Relaxed point defects in TlRbIn2Te4 (P4/mcc)

Each is one defect in a periodic cell, named by the atoms that it adds and removes. Nearby atoms may have rearranged, and its site needn't be the most stable one. Unless it was free, the lattice is the bulk crystal's, which may come from another functional.

Tl in place of one Te atom (In12Rb6Te23Tl7, charge +1), relaxed in r2SCAN+rVV10:
48
Lattice="0 8.6646 7.3063 8.6646 0 7.3063 8.6646 8.6646 -7.3063" pbc="T T T"
Tl 8.708 8.648 -5.423
Te 7.202 5.903 -3.65
Te 10.148 11.451 -3.579
Rb 4.343 4.245 -1.899
In 12.97 8.618 -1.824
Tl 8.649 8.69 -1.83
In 8.708 13.024 -1.705
Te 10.163 5.868 -0.072
Te 5.867 7.03 -0.067
Te 2.776 1.465 0.007
Te 11.464 10.173 -0.017
Te 7.211 11.376 0.016
Te 10.164 14.595 0.098
In 8.654 4.313 1.748
Tl 8.749 8.538 1.699
Rb 4.331 4.244 1.816
In 4.346 8.496 1.811
In 13.036 8.648 1.778
Rb 13.107 12.958 1.826
In 8.662 12.962 1.852
Te 7.168 5.973 3.462
Te 11.439 7.101 3.526
Te 5.85 10.092 3.568
Te 10.142 11.326 3.624
Te 11.45 15.827 3.615
Te 5.872 1.51 3.691
Te 2.761 7.11 3.69
Te 14.572 10.086 3.678
Te 15.806 14.68 3.9
Tl 8.458 8.786 5.211
In 9.103 4.847 5.269
In 12.993 8.505 5.395
In 8.694 12.949 5.434
Rb 4.429 4.356 5.516
In 4.341 8.632 5.48
Rb 12.948 12.878 5.483
Te 7.586 3.18 7.189
Te 7.227 11.329 7.248
Te 5.989 7.182 7.305
Te 11.258 9.754 7.263
Te 14.615 15.845 7.261
Tl 9.808 6.606 7.585
Rb 13.005 12.925 9.035
In 4.378 8.656 9.126
In 8.559 4.436 9.426
Tl 8.497 8.892 9.477
Te 10.147 11.424 10.87
Tl 8.675 8.858 12.938

Tl in place of one Te atom (In12Rb6Te23Tl7, charge +3), relaxed in r2SCAN+rVV10:
48
Lattice="0 8.6646 7.3063 8.6646 0 7.3063 8.6646 8.6646 -7.3063" pbc="T T T"
Tl 8.757 8.452 -5.395
Te 7.222 5.978 -3.615
Te 10.255 11.316 -3.583
Rb 4.345 4.365 -1.838
Tl 8.681 8.725 -1.82
In 8.783 13.015 -1.782
In 13.043 8.642 -1.729
Te 2.765 1.517 -0.034
Te 10.268 6.059 -0.028
Te 5.954 7.178 -0.008
Te 11.451 10.156 0.035
Te 7.271 11.416 -0.012
Te 10.165 14.599 0.064
In 8.864 4.499 1.786
In 4.437 8.705 1.811
Tl 8.785 8.716 1.776
In 13.06 8.675 1.819
Rb 12.956 13.012 1.84
Rb 4.418 4.353 1.858
In 8.622 13.01 1.866
Te 2.802 7.201 3.561
Te 14.637 10.191 3.618
Te 5.942 1.451 3.686
Te 11.474 7.271 3.69
Te 5.968 10.193 3.665
Te 10.183 11.471 3.681
Te 11.544 15.876 3.682
Te 7.329 5.918 3.779
In 7.946 3.415 4.83
In 4.32 8.721 5.399
Tl 8.687 9.151 5.396
Rb 4.252 4.381 5.488
In 13.042 8.687 5.528
Rb 13.099 13.027 5.485
In 8.773 13.134 5.491
Tl 8.845 6.214 6.987
Te 7.086 2.533 7.293
Te 5.841 7.186 7.261
Te 11.503 10.21 7.323
Te 7.312 11.55 7.349
Te 14.668 15.848 7.338
In 4.294 8.689 9.083
Rb 13.095 13.071 9.126
Tl 8.8 8.931 9.161
In 8.037 3.532 9.676
Te 10.264 11.345 10.834
Te 7.301 5.899 10.897
Tl 8.816 8.442 12.841

Tl in place of one Te atom (In12Rb6Te23Tl7, charge -1), relaxed in r2SCAN+rVV10:
48
Lattice="0 8.6646 7.3063 8.6646 0 7.3063 8.6646 8.6646 -7.3063" pbc="T T T"
Tl 8.647 8.85 -5.521
Te 10.126 11.405 -3.655
Te 7.2 5.926 -3.632
Rb 4.296 4.25 -1.891
Tl 8.738 8.789 -1.884
In 8.676 13.009 -1.867
In 12.954 8.636 -1.819
Te 2.764 1.464 0.011
Te 10.111 5.872 0.037
Te 5.786 7.116 -0.024
Te 11.418 10.119 0.044
Te 7.222 11.404 -0.009
Te 10.134 14.572 0.004
Tl 8.626 8.448 1.803
In 13.047 8.621 1.817
In 4.283 8.669 1.806
In 8.65 13.013 1.816
Rb 13.068 12.984 1.829
Rb 4.365 4.277 1.88
In 8.664 4.277 1.909
Te 2.735 7.115 3.595
Te 5.87 10.098 3.645
Te 10.112 11.396 3.642
Te 11.408 15.838 3.629
Te 5.889 1.446 3.661
Te 11.44 7.172 3.658
Te 14.594 10.145 3.654
Te 7.274 5.844 3.752
Te 15.789 14.644 3.782
In 12.991 8.716 5.447
Tl 8.506 8.88 5.399
Rb 4.358 4.266 5.503
In 4.264 8.599 5.464
In 8.664 12.997 5.481
Rb 12.973 12.998 5.453
In 9.118 4.276 5.639
Tl 10.332 6.65 7.142
Te 7.258 2.764 7.336
Te 5.915 7.158 7.258
Te 11.461 10.235 7.281
Te 7.197 11.402 7.308
Te 14.565 15.8 7.262
In 8.84 4.668 9.025
In 4.359 8.626 9.121
Rb 13.028 12.994 9.133
Tl 8.66 8.635 9.259
Te 10.137 11.177 10.824
Tl 8.513 8.751 12.845

Tl in place of one Te atom (In12Rb6Te23Tl7, charge -3), relaxed in r2SCAN+rVV10:
48
Lattice="0 8.6646 7.3063 8.6646 0 7.3063 8.6646 8.6646 -7.3063" pbc="T T T"
Tl 8.606 8.901 -5.542
Te 7.219 5.914 -3.634
Te 10.105 11.355 -3.621
In 8.672 13.021 -1.893
Rb 4.351 4.287 -1.847
In 12.928 8.676 -1.822
Tl 8.669 8.761 -1.753
Te 2.741 1.5 0.003
Te 10.09 5.866 0.018
Te 5.96 7.217 -0.021
Te 7.232 11.453 0.006
Te 10.137 14.622 -0.047
Te 11.4 10.142 0.065
Rb 4.327 4.288 1.813
In 13.025 8.63 1.817
In 4.298 8.667 1.781
Rb 13.075 12.985 1.803
In 8.709 13.059 1.804
In 8.605 4.26 1.865
Tl 8.63 8.564 2.141
Te 7.067 5.886 3.534
Te 5.857 1.449 3.645
Te 2.751 7.145 3.602
Te 14.569 10.153 3.648
Te 10.168 11.438 3.596
Te 11.493 7.116 3.661
Te 5.845 10.116 3.65
Te 15.783 14.606 3.741
Te 11.388 15.82 3.655
Rb 4.347 4.277 5.473
In 4.269 8.626 5.472
In 13.021 8.662 5.481
In 8.679 12.938 5.472
Rb 12.986 13.009 5.468
In 8.933 4.621 5.636
Tl 8.703 8.326 5.584
Te 11.456 10.217 7.247
Te 7.233 2.77 7.284
Tl 10.574 6.406 7.319
Te 5.897 7.167 7.279
Te 7.216 11.328 7.257
Te 14.556 15.833 7.256
In 8.895 4.614 8.946
In 4.296 8.629 9.115
Rb 13.002 12.971 9.132
Tl 8.677 8.477 9.163
Te 10.105 11.37 10.918
Tl 8.483 8.855 12.68

Tl in place of one Te atom (In12Rb6Te23Tl7, charge +2, atomic moments summing to 0.5 μB), relaxed in r2SCAN+rVV10:
48
Lattice="0 8.6646 7.3063 8.6646 0 7.3063 8.6646 8.6646 -7.3063" pbc="T T T"
Tl 8.778 8.391 -5.467
Te 7.251 5.918 -3.662
Te 10.228 11.307 -3.648
Rb 4.387 4.341 -1.874
In 13.043 8.627 -1.869
Tl 8.726 8.678 -1.828
In 8.81 12.994 -1.827
Te 11.458 10.128 -0.068
Te 7.273 11.405 -0.072
Te 2.775 1.463 -0.048
Te 10.225 5.988 -0.026
Te 5.917 7.157 -0.043
Te 10.176 14.591 -0.003
In 13.043 8.634 1.708
Rb 4.352 4.33 1.785
In 8.735 4.508 1.85
In 4.402 8.684 1.793
Tl 8.723 8.675 1.777
In 8.672 12.969 1.809
Rb 12.956 12.954 1.757
In 16.539 11.962 2.368
Te 2.79 7.177 3.549
Te 5.895 1.505 3.607
Te 11.467 7.222 3.593
Te 14.57 10.099 3.591
Te 5.938 10.173 3.627
Te 10.169 11.389 3.628
Te 11.508 15.802 3.607
Te 7.253 6.032 3.688
Rb 4.35 4.372 5.411
In 4.348 8.68 5.411
Tl 8.599 8.912 5.417
Rb 13.048 12.983 5.439
In 8.848 4.531 5.54
In 12.951 8.607 5.506
In 8.802 13.056 5.455
Te 7.229 2.705 7.071
Te 5.938 7.165 7.238
Te 14.668 15.844 7.23
Te 11.45 10.152 7.298
Te 7.282 11.534 7.32
Tl 9.116 6.401 8.184
In 4.372 8.651 9.081
Rb 13.09 13.018 9.066
Tl 8.666 9.291 9.293
Te 7.268 5.798 10.855
Te 10.208 11.515 10.942
Tl 8.737 8.673 12.793

Tl in place of one Te atom (In12Rb6Te23Tl7, charge -2, atomic moments summing to 0.4 μB), relaxed in r2SCAN+rVV10:
48
Lattice="0 8.6646 7.3063 8.6646 0 7.3063 8.6646 8.6646 -7.3063" pbc="T T T"
Tl 8.621 8.891 -5.532
Te 10.113 11.409 -3.663
Te 7.211 5.919 -3.634
Rb 4.334 4.27 -1.856
In 8.674 13.025 -1.888
In 12.935 8.647 -1.814
Tl 8.709 8.791 -1.845
Te 2.743 1.487 0
Te 10.099 5.866 0.031
Te 5.943 7.186 -0.024
Te 7.236 11.433 -0.008
Te 10.132 14.597 -0.021
Te 11.407 10.129 0.057
Rb 4.347 4.304 1.821
In 4.307 8.642 1.793
In 13.027 8.615 1.825
In 8.686 13.029 1.815
Rb 13.066 12.983 1.826
In 8.637 4.264 1.891
Tl 8.623 8.504 1.929
Te 7.158 5.88 3.617
Te 2.738 7.128 3.603
Te 5.864 10.096 3.646
Te 14.578 10.147 3.649
Te 10.142 11.404 3.622
Te 11.392 15.833 3.637
Te 5.85 1.459 3.662
Te 11.465 7.135 3.68
Te 15.757 14.644 3.783
Rb 4.345 4.276 5.48
In 4.261 8.611 5.467
Tl 8.612 8.587 5.51
In 13.033 8.672 5.47
In 8.678 12.965 5.471
Rb 12.965 12.993 5.454
In 9.016 4.469 5.629
Te 7.236 2.763 7.301
Tl 10.522 6.508 7.264
Te 5.891 7.164 7.282
Te 11.481 10.211 7.268
Te 7.225 11.351 7.28
Te 14.55 15.806 7.265
In 8.815 4.678 8.977
In 4.315 8.64 9.12
Rb 13.015 12.958 9.142
Tl 8.659 8.563 9.22
Te 10.121 11.259 10.868
Tl 8.497 8.797 12.783

Tl in place of one In atom (In11Rb6Te24Tl7, charge -2), relaxed in r2SCAN+rVV10:
48
Lattice="0 8.6646 7.3063 8.6646 0 7.3063 8.6646 8.6646 -7.3063" pbc="T T T"
Tl 8.703 8.791 -5.452
Te 7.208 5.946 -3.641
Te 10.318 11.166 -3.232
Rb 4.334 4.334 -1.855
In 8.688 13.02 -1.908
Tl 8.655 8.732 -1.772
In 13.028 8.671 -1.807
Te 2.72 1.502 -0.014
Te 10.115 5.891 0.024
Te 5.887 7.168 0.028
Te 11.422 10.159 0.006
Te 7.21 11.457 0.017
Te 10.122 14.613 0.012
Rb 4.196 4.318 1.83
In 8.633 4.298 1.839
Tl 8.697 8.642 1.827
In 4.292 8.667 1.816
In 8.674 13.034 1.817
Rb 13.116 12.98 1.811
In 12.974 8.731 1.865
Te 5.881 1.491 3.623
Te 7.164 5.923 3.608
Te 2.732 7.183 3.642
Te 5.863 10.14 3.631
Te 10.168 11.436 3.618
Te 11.471 15.844 3.648
Te 11.435 7.207 3.669
Te 14.606 10.158 3.73
In 8.632 4.335 5.502
Rb 4.324 4.392 5.478
Tl 8.704 8.649 5.451
In 4.289 8.68 5.47
In 13.001 8.661 5.498
In 8.673 12.989 5.463
Rb 13.014 13.047 5.498
Te 7.046 2.632 7.036
Te 10.186 6.114 6.997
Te 5.898 7.196 7.242
Te 11.421 10.175 7.296
Te 7.198 11.402 7.28
Te 14.575 15.877 7.38
Tl 8.889 4.145 9.099
Tl 8.661 8.401 9.15
In 4.342 8.686 9.105
Rb 12.995 13.017 9.146
Te 10.116 11.4 10.942
Te 7.129 5.999 11.058
Tl 8.505 8.656 12.774

Tl in place of one In atom (In11Rb6Te24Tl7, charge -1, atomic moments summing to 0.6 μB), relaxed in r2SCAN+rVV10:
48
Lattice="0 8.6646 7.3063 8.6646 0 7.3063 8.6646 8.6646 -7.3063" pbc="T T T"
Tl 8.71 8.711 -5.466
Te 7.2 5.943 -3.636
Te 10.221 11.268 -3.438
In 8.688 13.019 -1.853
Rb 4.329 4.327 -1.848
Tl 8.65 8.722 -1.806
In 12.993 8.684 -1.823
Te 2.739 1.488 -0.001
Te 10.112 5.91 0.01
Te 5.901 7.182 0.002
Te 11.421 10.155 0.023
Te 7.214 11.437 0.015
Te 10.127 14.605 0.028
Rb 4.263 4.318 1.818
In 8.638 4.312 1.823
Tl 8.689 8.64 1.837
In 4.321 8.663 1.822
In 13.003 8.7 1.845
In 8.662 13.024 1.835
Rb 13.09 12.996 1.822
Te 5.892 1.488 3.638
Te 7.187 5.923 3.629
Te 2.748 7.179 3.641
Te 11.441 7.19 3.642
Te 5.881 10.142 3.647
Te 10.15 11.422 3.633
Te 11.455 15.844 3.642
Te 14.582 10.16 3.694
In 8.661 4.323 5.476
Rb 4.33 4.375 5.483
In 4.303 8.669 5.473
Tl 8.677 8.665 5.464
In 12.991 8.66 5.485
In 8.67 12.991 5.47
Rb 12.986 13.016 5.486
Te 7.13 2.645 7.125
Te 10.166 6.032 7.114
Te 5.911 7.191 7.265
Te 11.418 10.15 7.308
Te 7.203 11.396 7.284
Te 14.561 15.87 7.324
Tl 8.719 4.261 9.131
Tl 8.684 8.491 9.144
In 4.349 8.674 9.115
Rb 13 13.008 9.141
Te 10.124 11.396 10.924
Te 7.142 6.006 11.088
Tl 8.576 8.68 12.772

In in place of one Te atom (In13Rb6Te23Tl6, charge +1), relaxed in r2SCAN+rVV10:
48
Lattice="0 8.6646 7.3063 8.6646 0 7.3063 8.6646 8.6646 -7.3063" pbc="T T T"
Tl 8.755 8.68 -5.417
Te 7.187 5.916 -3.665
Te 10.122 11.499 -3.636
Rb 4.326 4.24 -1.884
Tl 8.649 8.742 -1.884
In 12.966 8.622 -1.819
In 8.692 13.015 -1.742
Te 10.145 5.87 -0.085
Te 5.872 7.016 -0.075
Te 2.793 1.427 0.013
Te 11.457 10.169 -0.003
Te 7.199 11.382 0.014
Te 10.168 14.586 0.074
Tl 8.757 8.555 1.635
In 8.646 4.302 1.731
Rb 4.315 4.227 1.801
In 4.321 8.41 1.822
In 13.018 8.643 1.798
In 8.658 12.985 1.83
Rb 13.151 12.958 1.824
Te 7.131 5.963 3.43
Te 11.403 7.085 3.523
Te 5.787 10.098 3.521
Te 10.146 11.357 3.605
Te 11.465 15.827 3.603
Te 5.885 1.509 3.704
Te 2.765 7.064 3.735
Te 14.535 10.084 3.715
Te 15.779 14.673 3.906
Tl 8.421 8.832 5.066
In 8.932 4.784 5.297
In 12.976 8.46 5.387
In 8.665 12.957 5.42
Rb 4.443 4.319 5.537
In 4.358 8.619 5.481
Rb 12.938 12.894 5.483
Te 7.236 11.312 7.231
Te 7.599 3.162 7.275
Te 6.05 7.184 7.292
Te 11.128 9.559 7.277
Te 14.606 15.86 7.284
In 9.686 6.722 7.351
Rb 12.992 12.955 9.038
In 4.422 8.65 9.134
In 8.762 4.732 9.321
Tl 8.524 8.764 9.621
Te 10.134 11.47 10.906
Tl 8.611 8.858 12.998

In in place of one Te atom (In13Rb6Te23Tl6, charge +3), relaxed in r2SCAN+rVV10:
48
Lattice="0 8.6646 7.3063 8.6646 0 7.3063 8.6646 8.6646 -7.3063" pbc="T T T"
Tl 8.735 8.507 -5.37
Te 7.199 5.995 -3.603
Te 10.244 11.35 -3.588
Rb 4.305 4.363 -1.829
Tl 8.634 8.739 -1.797
In 8.758 12.996 -1.757
In 13.018 8.642 -1.705
Te 2.789 1.482 -0.031
Te 10.249 6.059 -0.005
Te 5.942 7.173 -0.014
Te 7.263 11.406 0.024
Te 11.436 10.164 0.054
Te 10.16 14.591 0.079
Rb 4.398 4.337 1.84
In 8.897 4.425 1.778
In 4.425 8.686 1.811
Tl 8.791 8.693 1.792
In 13.062 8.705 1.857
In 8.608 13.029 1.883
Rb 12.983 13.019 1.865
Te 2.819 7.169 3.584
Te 14.641 10.214 3.644
Te 5.926 1.426 3.705
Te 11.462 7.267 3.7
Te 5.961 10.181 3.665
Te 10.179 11.503 3.702
Te 11.534 15.877 3.694
Te 7.312 5.866 3.751
In 7.927 3.331 4.819
In 4.352 8.685 5.408
Tl 8.726 9.227 5.374
Rb 4.258 4.374 5.515
In 13.049 8.711 5.514
Rb 13.087 13.026 5.519
In 8.736 13.155 5.51
In 8.841 6.289 6.533
Te 7.111 2.561 7.345
Te 5.901 7.168 7.263
Te 11.492 10.198 7.337
Te 7.299 11.529 7.341
Te 14.657 15.867 7.362
In 4.305 8.656 9.086
Rb 13.08 13.067 9.142
Tl 8.793 8.764 9.159
In 8.245 3.807 9.514
Te 10.26 11.292 10.839
Te 7.279 5.933 10.97
Tl 8.838 8.423 12.875

In in place of one Te atom (In13Rb6Te23Tl6, charge -1), relaxed in r2SCAN+rVV10:
48
Lattice="0 8.6646 7.3063 8.6646 0 7.3063 8.6646 8.6646 -7.3063" pbc="T T T"
Tl 8.648 8.807 -5.526
Te 7.189 5.928 -3.641
Te 10.121 11.367 -3.634
Rb 4.281 4.269 -1.885
Tl 8.689 8.754 -1.853
In 8.665 12.994 -1.864
In 12.949 8.647 -1.828
Te 2.77 1.459 -0.005
Te 10.1 5.882 0.027
Te 5.777 7.117 -0.022
Te 11.415 10.121 0.042
Te 7.211 11.405 0
Te 10.127 14.581 -0.016
Tl 8.614 8.481 1.831
In 13.024 8.617 1.824
In 4.269 8.679 1.793
In 8.648 13.029 1.804
Rb 13.075 12.989 1.821
Rb 4.339 4.282 1.865
In 8.636 4.289 1.882
Te 2.739 7.127 3.592
Te 5.862 10.113 3.621
Te 10.135 11.431 3.613
Te 11.418 15.842 3.611
Te 5.893 1.452 3.657
Te 7.243 5.848 3.727
Te 11.416 7.164 3.665
Te 14.576 10.135 3.655
Te 15.806 14.621 3.758
In 4.291 8.612 5.448
In 12.97 8.697 5.45
Tl 8.599 8.874 5.369
Rb 12.979 13.004 5.447
Rb 4.351 4.275 5.496
In 8.668 12.999 5.464
In 9.071 4.279 5.585
In 10.032 6.573 7.164
Te 5.935 7.161 7.244
Te 7.267 2.779 7.331
Te 11.448 10.24 7.263
Te 7.192 11.405 7.28
Te 14.556 15.816 7.265
In 8.865 4.589 9.066
In 4.374 8.63 9.107
Rb 13.009 12.998 9.123
Tl 8.691 8.688 9.215
Te 10.126 11.211 10.823
Tl 8.518 8.735 12.818

In in place of one Te atom (In13Rb6Te23Tl6, charge -3), relaxed in r2SCAN+rVV10:
48
Lattice="0 8.6646 7.3063 8.6646 0 7.3063 8.6646 8.6646 -7.3063" pbc="T T T"
Tl 8.588 8.901 -5.551
Te 7.216 5.913 -3.645
Te 10.088 11.377 -3.643
In 8.655 13.027 -1.899
Rb 4.344 4.299 -1.829
In 12.922 8.672 -1.821
Tl 8.651 8.78 -1.76
Te 10.13 14.625 -0.062
Te 2.731 1.495 -0.007
Te 10.086 5.869 0.017
Te 5.977 7.227 -0.034
Te 7.221 11.457 -0.001
Te 11.391 10.144 0.052
Rb 4.319 4.306 1.782
In 4.28 8.637 1.76
In 13.014 8.626 1.81
Rb 13.07 12.984 1.794
In 8.7 13.064 1.788
In 8.591 4.267 1.858
Tl 8.626 8.558 2.161
Te 7.063 5.881 3.544
Te 5.829 1.452 3.639
Te 2.753 7.143 3.607
Te 5.821 10.115 3.618
Te 14.554 10.152 3.643
Te 10.154 11.447 3.585
Te 11.386 15.827 3.646
Te 11.487 7.124 3.661
Te 15.764 14.608 3.732
Rb 4.327 4.279 5.468
In 4.267 8.631 5.465
In 13.011 8.653 5.482
In 8.672 12.942 5.469
Rb 12.993 13.017 5.458
In 8.907 4.616 5.626
Tl 8.735 8.316 5.597
Te 11.453 10.215 7.249
Te 7.229 2.761 7.273
In 10.472 6.344 7.304
Te 5.879 7.17 7.279
Te 7.213 11.331 7.256
Te 14.543 15.821 7.252
In 8.861 4.616 8.941
Tl 8.722 8.427 9.113
In 4.285 8.632 9.104
Rb 13.006 12.983 9.134
Te 10.102 11.4 10.922
Tl 8.487 8.861 12.634

In in place of one Te atom (In13Rb6Te23Tl6, charge +2, atomic moments summing to 0.5 μB), relaxed in r2SCAN+rVV10:
48
Lattice="0 8.6646 7.3063 8.6646 0 7.3063 8.6646 8.6646 -7.3063" pbc="T T T"
Tl 8.758 8.617 -5.395
Te 7.199 5.925 -3.659
Te 10.159 11.475 -3.643
Rb 4.36 4.255 -1.875
Tl 8.626 8.711 -1.881
In 12.984 8.6 -1.81
In 8.707 13.021 -1.758
Te 10.175 5.909 -0.086
Te 5.892 7.039 -0.053
Te 2.805 1.441 0.005
Te 11.456 10.142 -0.008
Te 7.213 11.386 -0.013
Te 10.161 14.59 0.066
Tl 8.784 8.594 1.633
In 8.701 4.349 1.733
Rb 4.356 4.236 1.81
In 4.329 8.442 1.822
In 13.024 8.635 1.808
In 8.645 12.983 1.827
Rb 13.095 12.953 1.825
Te 7.171 5.987 3.475
Te 5.803 10.114 3.535
Te 11.396 7.101 3.566
Te 10.145 11.364 3.606
Te 11.477 15.821 3.61
Te 5.884 1.512 3.71
Te 2.752 7.077 3.704
Te 14.544 10.088 3.7
Te 15.804 14.659 3.83
Tl 8.417 8.923 5.071
In 8.783 4.594 5.301
In 12.992 8.488 5.404
In 8.696 12.987 5.424
Rb 4.403 4.338 5.527
In 4.349 8.625 5.466
Rb 12.955 12.892 5.483
Te 7.509 3.026 7.267
In 9.557 6.842 7.321
Te 6.037 7.188 7.287
Te 11.154 9.621 7.29
Te 7.267 11.353 7.259
Te 14.63 15.857 7.292
Rb 13.017 12.98 9.047
In 4.41 8.653 9.136
In 8.663 4.532 9.32
Tl 8.463 8.869 9.588
Te 10.175 11.469 10.908
Tl 8.693 8.733 12.996

In in place of one Te atom (In13Rb6Te23Tl6, charge -2, atomic moments summing to 0.4 μB), relaxed in r2SCAN+rVV10:
48
Lattice="0 8.6646 7.3063 8.6646 0 7.3063 8.6646 8.6646 -7.3063" pbc="T T T"
Tl 8.615 8.875 -5.543
Te 10.101 11.401 -3.667
Te 7.205 5.927 -3.64
In 8.667 13.02 -1.887
Rb 4.315 4.281 -1.849
In 12.939 8.656 -1.822
Tl 8.697 8.783 -1.847
Te 2.736 1.49 -0.005
Te 10.091 5.872 0.026
Te 5.932 7.192 -0.027
Te 7.226 11.432 -0.008
Te 10.127 14.599 -0.026
Te 11.405 10.13 0.05
Rb 4.329 4.312 1.803
In 4.288 8.64 1.779
In 13.02 8.611 1.822
In 8.676 13.036 1.809
Rb 13.068 12.985 1.813
In 8.616 4.269 1.873
Tl 8.611 8.52 1.924
Te 7.15 5.878 3.62
Te 2.729 7.131 3.593
Te 5.846 10.096 3.635
Te 10.14 11.416 3.61
Te 11.397 15.843 3.626
Te 5.853 1.461 3.65
Te 11.452 7.135 3.679
Te 14.565 10.14 3.653
Te 15.77 14.642 3.768
Rb 4.335 4.279 5.48
In 4.251 8.613 5.459
Tl 8.642 8.572 5.492
In 13.005 8.666 5.475
In 8.672 12.968 5.464
Rb 12.959 12.996 5.458
In 8.982 4.461 5.61
Te 7.228 2.761 7.295
In 10.387 6.442 7.256
Te 5.883 7.162 7.268
Te 11.474 10.232 7.266
Te 7.21 11.357 7.266
Te 14.548 15.808 7.256
In 8.807 4.648 8.984
In 4.32 8.646 9.106
Rb 13.002 12.965 9.133
Tl 8.702 8.578 9.168
Te 10.103 11.278 10.868
Tl 8.499 8.791 12.754

In in place of one Rb atom (In13Rb5Te24Tl6, charge +2), relaxed in r2SCAN+rVV10:
48
Lattice="0 8.6646 7.3063 8.6646 0 7.3063 8.6646 8.6646 -7.3063" pbc="T T T"
Tl 8.69 8.543 -5.47
Te 7.238 5.897 -3.654
Rb 4.368 4.323 -1.815
Tl 8.643 8.627 -1.826
In 13.017 8.643 -1.82
In 8.691 13.025 -1.845
Te 7.248 11.375 -0.062
Te 10.121 5.883 -0.018
Te 11.423 10.105 -0.001
Te 10.144 14.576 -0.002
Te 2.81 1.602 0.1
Te 5.87 7.056 0.054
In 8.625 4.314 1.81
In 3.391 4.612 1.809
Tl 8.766 8.528 1.813
In 13.019 8.646 1.827
In 4.365 8.653 1.814
In 8.667 12.951 1.798
Rb 12.974 12.971 1.809
Te 1.492 2.79 3.522
Te 7.187 5.935 3.641
Te 11.445 7.146 3.631
Te 2.746 7.17 3.623
Te 10.115 11.316 3.611
Te 11.441 15.858 3.645
Te 5.918 1.493 3.667
Te 5.902 10.108 3.67
Te 14.577 10.091 3.675
Rb 4.353 4.333 5.421
In 8.648 4.294 5.416
In 13.007 8.588 5.49
In 4.318 8.695 5.522
Tl 8.596 8.717 5.451
In 8.697 12.928 5.46
Rb 12.979 12.957 5.468
Te 7.169 2.713 7.246
Te 10.031 5.964 7.315
Te 5.896 7.192 7.302
Te 11.42 10.077 7.309
Te 7.221 11.343 7.295
Te 14.608 15.833 7.301
In 8.448 4.345 9.109
Tl 8.657 8.724 9.14
Rb 13.023 12.958 9.131
In 4.375 8.672 9.165
Te 10.142 11.396 10.933
Te 7.167 5.965 10.99
Tl 8.566 8.7 12.792
